Relaxed structures from a DFT study of PO adsorbed on Al-terminated θ-CuAl2(001)

They can include metastable forms and reference structures, such as a clean host or a free molecule. Learned potentials proposed many of the starting structures, and made any amorphous part.

A slab (Al64Cu24OP), relaxed in rev-vdW-DF2 with the first 48 atoms held:
90
Lattice="12.0884 0 0 0 12.0884 0 0 0 22.5" pbc="T T F"
Al 3.979 0.957 6
Al 10.023 0.957 6
Al 0.957 2.065 6
Al 7.001 2.065 6
Al 5.088 3.979 6
Al 11.132 3.979 6
Al 2.065 5.088 6
Al 8.11 5.088 6
Al 3.979 7.001 6
Al 10.023 7.001 6
Al 0.957 8.11 6
Al 7.001 8.11 6
Al 5.088 10.023 6
Al 11.132 10.023 6
Al 2.065 11.132 6
Al 8.11 11.132 6
Cu 0 0 7.218
Cu 6.044 0 7.218
Cu 3.022 3.022 7.218
Cu 9.066 3.022 7.218
Cu 0 6.044 7.218
Cu 6.044 6.044 7.218
Cu 3.022 9.066 7.218
Cu 9.066 9.066 7.218
Al 2.065 0.957 8.435
Al 8.11 0.957 8.435
Al 5.088 2.065 8.435
Al 11.132 2.065 8.435
Al 0.957 3.979 8.435
Al 7.001 3.979 8.435
Al 3.979 5.088 8.435
Al 10.023 5.088 8.435
Al 2.065 7.001 8.435
Al 8.11 7.001 8.435
Al 5.088 8.11 8.435
Al 11.132 8.11 8.435
Al 0.957 10.023 8.435
Al 7.001 10.023 8.435
Al 3.979 11.132 8.435
Al 10.023 11.132 8.435
Cu 0 0 9.653
Cu 6.044 0 9.653
Cu 3.022 3.022 9.653
Cu 9.066 3.022 9.653
Cu 0 6.044 9.653
Cu 6.044 6.044 9.653
Cu 3.022 9.066 9.653
Cu 9.066 9.066 9.653
Al 10.002 0.945 10.807
Al 3.993 0.974 10.81
Al 0.943 2.074 10.808
Al 5.122 3.942 10.841
Al 11.132 3.957 10.813
Al 2.07 5.1 10.824
Al 8.092 5.072 10.809
Al 3.966 6.997 10.824
Al 9.993 6.976 10.811
Al 0.941 8.125 10.806
Al 6.993 8.124 10.811
Al 5.109 10.022 10.811
Al 11.133 10.022 10.834
Al 2.089 11.16 10.81
Al 8.12 11.152 10.806
Al 7.01 2.054 10.941
Cu 6.068 0.017 12.12
Cu 3.015 3.046 12.125
Cu 9.05 2.996 12.119
Cu 12.064 6.029 12.122
Cu 6.021 6.053 12.124
Cu 3.036 9.086 12.123
Cu 9.075 9.064 12.123
Cu 0.002 12.081 12.122
Al 2.081 0.944 13.1
Al 11.117 2.053 13.123
Al 0.88 3.916 13.089
Al 9.973 5.099 13.097
Al 3.895 5.175 13.084
Al 2.045 7.017 13.114
Al 8.125 6.984 13.101
Al 11.171 8.134 13.091
Al 5.15 8.188 13.089
Al 0.933 9.986 13.091
Al 7.014 10.04 13.122
Al 3.965 11.181 13.095
Al 9.922 11.231 13.066
Al 4.933 1.974 13.223
Al 7.09 4.13 13.216
Al 8.081 0.983 13.426
O 7.498 1.576 14.992
P 6.326 2.746 15.025

A slab (Al64Cu24OP), relaxed in rev-vdW-DF2 with the first 48 atoms held:
90
Lattice="12.0884 0 0 0 12.0884 0 0 0 22.5" pbc="T T F"
Al 3.979 0.957 6
Al 10.023 0.957 6
Al 0.957 2.065 6
Al 7.001 2.065 6
Al 5.088 3.979 6
Al 11.132 3.979 6
Al 2.065 5.088 6
Al 8.11 5.088 6
Al 3.979 7.001 6
Al 10.023 7.001 6
Al 0.957 8.11 6
Al 7.001 8.11 6
Al 5.088 10.023 6
Al 11.132 10.023 6
Al 2.065 11.132 6
Al 8.11 11.132 6
Cu 0 0 7.218
Cu 6.044 0 7.218
Cu 3.022 3.022 7.218
Cu 9.066 3.022 7.218
Cu 0 6.044 7.218
Cu 6.044 6.044 7.218
Cu 3.022 9.066 7.218
Cu 9.066 9.066 7.218
Al 2.065 0.957 8.435
Al 8.11 0.957 8.435
Al 5.088 2.065 8.435
Al 11.132 2.065 8.435
Al 0.957 3.979 8.435
Al 7.001 3.979 8.435
Al 3.979 5.088 8.435
Al 10.023 5.088 8.435
Al 2.065 7.001 8.435
Al 8.11 7.001 8.435
Al 5.088 8.11 8.435
Al 11.132 8.11 8.435
Al 0.957 10.023 8.435
Al 7.001 10.023 8.435
Al 3.979 11.132 8.435
Al 10.023 11.132 8.435
Cu 0 0 9.653
Cu 6.044 0 9.653
Cu 3.022 3.022 9.653
Cu 9.066 3.022 9.653
Cu 0 6.044 9.653
Cu 6.044 6.044 9.653
Cu 3.022 9.066 9.653
Cu 9.066 9.066 9.653
Al 6.957 8.149 10.744
Al 10.008 0.945 10.807
Al 0.955 2.064 10.806
Al 7.021 2.102 10.798
Al 5.115 3.984 10.78
Al 11.134 3.98 10.797
Al 2.087 5.085 10.788
Al 8.116 5.117 10.833
Al 3.941 6.996 10.781
Al 0.93 8.094 10.784
Al 11.115 9.981 10.778
Al 5.056 10.053 10.827
Al 8.118 11.142 10.822
Al 3.983 0.951 10.867
Al 10.031 6.984 10.861
Al 2.061 11.128 10.864
Cu 3.11 2.993 12.144
Cu 0.034 6.01 12.098
Cu 5.994 6.095 12.051
Cu 0.004 11.99 12.143
Cu 6.043 0.085 12.16
Cu 9.079 3.105 12.178
Cu 9.029 8.994 12.153
Cu 2.92 9.081 12.158
Al 2.082 0.915 13.129
Al 8.185 0.932 13.102
Al 11.2 1.984 13.088
Al 5.46 2.43 13.078
Al 1.052 3.896 13.086
Al 4.002 5.091 13.135
Al 2.109 6.937 13.108
Al 5.018 8.18 13.078
Al 0.554 9.623 13.069
Al 6.923 10.057 13.104
Al 9.983 11.106 13.116
Al 3.953 11.168 13.147
Al 7.698 7.317 13.301
Al 7.313 4.448 13.427
Al 10.56 4.63 13.444
Al 10.745 7.681 13.497
O 8.029 5.935 14.459
P 9.714 6.078 15.107

A slab (Al64Cu24OP), relaxed in rev-vdW-DF2 with the first 48 atoms held:
90
Lattice="12.0884 0 0 0 12.0884 0 0 0 22.5" pbc="T T F"
Al 3.979 0.957 6
Al 10.023 0.957 6
Al 0.957 2.065 6
Al 7.001 2.065 6
Al 5.088 3.979 6
Al 11.132 3.979 6
Al 2.065 5.088 6
Al 8.11 5.088 6
Al 3.979 7.001 6
Al 10.023 7.001 6
Al 0.957 8.11 6
Al 7.001 8.11 6
Al 5.088 10.023 6
Al 11.132 10.023 6
Al 2.065 11.132 6
Al 8.11 11.132 6
Cu 0 0 7.218
Cu 6.044 0 7.218
Cu 3.022 3.022 7.218
Cu 9.066 3.022 7.218
Cu 0 6.044 7.218
Cu 6.044 6.044 7.218
Cu 3.022 9.066 7.218
Cu 9.066 9.066 7.218
Al 2.065 0.957 8.435
Al 8.11 0.957 8.435
Al 5.088 2.065 8.435
Al 11.132 2.065 8.435
Al 0.957 3.979 8.435
Al 7.001 3.979 8.435
Al 3.979 5.088 8.435
Al 10.023 5.088 8.435
Al 2.065 7.001 8.435
Al 8.11 7.001 8.435
Al 5.088 8.11 8.435
Al 11.132 8.11 8.435
Al 0.957 10.023 8.435
Al 7.001 10.023 8.435
Al 3.979 11.132 8.435
Al 10.023 11.132 8.435
Cu 0 0 9.653
Cu 6.044 0 9.653
Cu 3.022 3.022 9.653
Cu 9.066 3.022 9.653
Cu 0 6.044 9.653
Cu 6.044 6.044 9.653
Cu 3.022 9.066 9.653
Cu 9.066 9.066 9.653
Al 3.958 0.94 10.825
Al 10.024 0.945 10.79
Al 6.99 2.087 10.806
Al 5.099 3.968 10.809
Al 2.06 5.074 10.802
Al 8.136 5.074 10.802
Al 3.966 6.969 10.812
Al 10.018 6.97 10.802
Al 0.942 8.126 10.798
Al 5.111 9.992 10.807
Al 11.14 10.005 10.798
Al 2.066 11.132 10.821
Al 8.121 11.126 10.812
Al 0.911 2.104 10.867
Al 11.126 3.982 10.882
Al 7.011 8.09 10.861
Cu 12.072 0.01 12.132
Cu 3.006 2.997 12.143
Cu 9.099 2.986 12.125
Cu 6.074 6.039 12.137
Cu 12.085 6.072 12.09
Cu 3.015 9.041 12.118
Cu 9.049 9.006 12.138
Cu 6.029 12.083 12.114
Al 2.118 0.863 13.092
Al 8.089 0.887 13.078
Al 5.158 2.124 13.084
Al 7.033 3.972 13.13
Al 3.977 5.104 13.098
Al 8.325 6.756 13.06
Al 2.094 6.958 13.085
Al 5.112 8.131 13.104
Al 11.149 8.122 13.116
Al 0.925 9.985 13.106
Al 6.957 9.992 13.107
Al 3.966 11.113 13.109
Al 9.974 11.068 13.093
Al 1.127 4.149 13.232
Al 10.761 1.651 13.422
Al 10.21 4.886 13.407
O 11.265 2.221 15.01
P 11.682 3.839 15.034

A slab (Al64Cu24OP), relaxed in rev-vdW-DF2 with the first 48 atoms held:
90
Lattice="12.0884 0 0 0 12.0884 0 0 0 22.5" pbc="T T F"
Al 3.979 0.957 6
Al 10.023 0.957 6
Al 0.957 2.065 6
Al 7.001 2.065 6
Al 5.088 3.979 6
Al 11.132 3.979 6
Al 2.065 5.088 6
Al 8.11 5.088 6
Al 3.979 7.001 6
Al 10.023 7.001 6
Al 0.957 8.11 6
Al 7.001 8.11 6
Al 5.088 10.023 6
Al 11.132 10.023 6
Al 2.065 11.132 6
Al 8.11 11.132 6
Cu 0 0 7.218
Cu 6.044 0 7.218
Cu 3.022 3.022 7.218
Cu 9.066 3.022 7.218
Cu 0 6.044 7.218
Cu 6.044 6.044 7.218
Cu 3.022 9.066 7.218
Cu 9.066 9.066 7.218
Al 2.065 0.957 8.435
Al 8.11 0.957 8.435
Al 5.088 2.065 8.435
Al 11.132 2.065 8.435
Al 0.957 3.979 8.435
Al 7.001 3.979 8.435
Al 3.979 5.088 8.435
Al 10.023 5.088 8.435
Al 2.065 7.001 8.435
Al 8.11 7.001 8.435
Al 5.088 8.11 8.435
Al 11.132 8.11 8.435
Al 0.957 10.023 8.435
Al 7.001 10.023 8.435
Al 3.979 11.132 8.435
Al 10.023 11.132 8.435
Cu 0 0 9.653
Cu 6.044 0 9.653
Cu 3.022 3.022 9.653
Cu 9.066 3.022 9.653
Cu 0 6.044 9.653
Cu 6.044 6.044 9.653
Cu 3.022 9.066 9.653
Cu 9.066 9.066 9.653
Al 4 0.976 10.833
Al 0.946 2.06 10.784
Al 5.088 3.956 10.794
Al 11.155 3.967 10.789
Al 2.091 5.08 10.841
Al 8.102 5.117 10.774
Al 3.985 6.99 10.827
Al 10.035 6.968 10.785
Al 0.97 8.107 10.83
Al 7.008 8.104 10.84
Al 5.126 10.02 10.825
Al 11.153 9.987 10.786
Al 8.148 11.136 10.79
Al 2.1 11.156 10.817
Al 10.024 0.963 10.885
Al 7.005 2.072 10.889
Cu 9.049 3.119 12.028
Cu 2.977 3.019 12.136
Cu 0.094 6.018 12.135
Cu 6.061 6.045 12.134
Cu 9.07 8.966 12.104
Cu 3.056 9.088 12.132
Cu 12.074 12.071 12.141
Cu 6.106 0.032 12.166
Al 0.771 3.741 13.048
Al 2.066 0.926 13.125
Al 5.056 2.094 13.142
Al 4.001 5.057 13.14
Al 8.234 6.829 13.061
Al 2.198 6.962 13.106
Al 11.17 8.092 13.104
Al 5.192 8.207 13.091
Al 0.927 9.963 13.081
Al 10.039 10.964 13.102
Al 3.974 11.205 13.103
Al 8.274 0.835 13.222
Al 6.862 3.971 13.188
Al 10.251 5.115 13.224
Al 7.081 10.054 13.154
Al 10.971 1.89 13.365
P 8.91 3.579 14.427
O 9.375 1.821 14.464

A slab (Al64Cu24OP), relaxed in rev-vdW-DF2 with the first 48 atoms held:
90
Lattice="12.0884 0 0 0 12.0884 0 0 0 22.5" pbc="T T F"
Al 3.979 0.957 6
Al 10.023 0.957 6
Al 0.957 2.065 6
Al 7.001 2.065 6
Al 5.088 3.979 6
Al 11.132 3.979 6
Al 2.065 5.088 6
Al 8.11 5.088 6
Al 3.979 7.001 6
Al 10.023 7.001 6
Al 0.957 8.11 6
Al 7.001 8.11 6
Al 5.088 10.023 6
Al 11.132 10.023 6
Al 2.065 11.132 6
Al 8.11 11.132 6
Cu 0 0 7.218
Cu 6.044 0 7.218
Cu 3.022 3.022 7.218
Cu 9.066 3.022 7.218
Cu 0 6.044 7.218
Cu 6.044 6.044 7.218
Cu 3.022 9.066 7.218
Cu 9.066 9.066 7.218
Al 2.065 0.957 8.435
Al 8.11 0.957 8.435
Al 5.088 2.065 8.435
Al 11.132 2.065 8.435
Al 0.957 3.979 8.435
Al 7.001 3.979 8.435
Al 3.979 5.088 8.435
Al 10.023 5.088 8.435
Al 2.065 7.001 8.435
Al 8.11 7.001 8.435
Al 5.088 8.11 8.435
Al 11.132 8.11 8.435
Al 0.957 10.023 8.435
Al 7.001 10.023 8.435
Al 3.979 11.132 8.435
Al 10.023 11.132 8.435
Cu 0 0 9.653
Cu 6.044 0 9.653
Cu 3.022 3.022 9.653
Cu 9.066 3.022 9.653
Cu 0 6.044 9.653
Cu 6.044 6.044 9.653
Cu 3.022 9.066 9.653
Cu 9.066 9.066 9.653
Al 3.998 0.97 10.827
Al 0.953 2.081 10.789
Al 5.106 3.959 10.785
Al 11.141 3.982 10.813
Al 2.088 5.098 10.807
Al 8.105 5.077 10.802
Al 3.98 6.998 10.831
Al 10.016 6.963 10.781
Al 0.962 8.119 10.82
Al 7.014 8.118 10.842
Al 5.121 10.025 10.816
Al 11.141 9.995 10.804
Al 8.122 11.123 10.795
Al 2.099 11.154 10.81
Al 9.981 0.927 10.852
Al 7.021 2.063 10.915
Cu 3.006 3.025 12.109
Cu 9.072 3.026 12.099
Cu 0.04 6.048 12.125
Cu 6.051 6.104 12.118
Cu 9.068 8.988 12.127
Cu 3.042 9.078 12.129
Cu 0.007 12.056 12.107
Cu 6.085 0.041 12.164
Al 11.25 2.075 13.05
Al 8.301 6.78 13.037
Al 2.083 0.93 13.1
Al 5.059 2.108 13.123
Al 0.961 3.964 13.106
Al 3.984 5.078 13.12
Al 2.15 6.96 13.096
Al 11.166 8.117 13.106
Al 5.186 8.241 13.085
Al 0.928 9.973 13.089
Al 9.978 11.096 13.066
Al 3.963 11.183 13.101
Al 6.774 4.083 13.2
Al 7.07 10.074 13.16
Al 10.263 4.973 13.331
Al 8.149 0.864 13.372
P 8.666 3.419 14.445
O 8.452 1.837 14.865
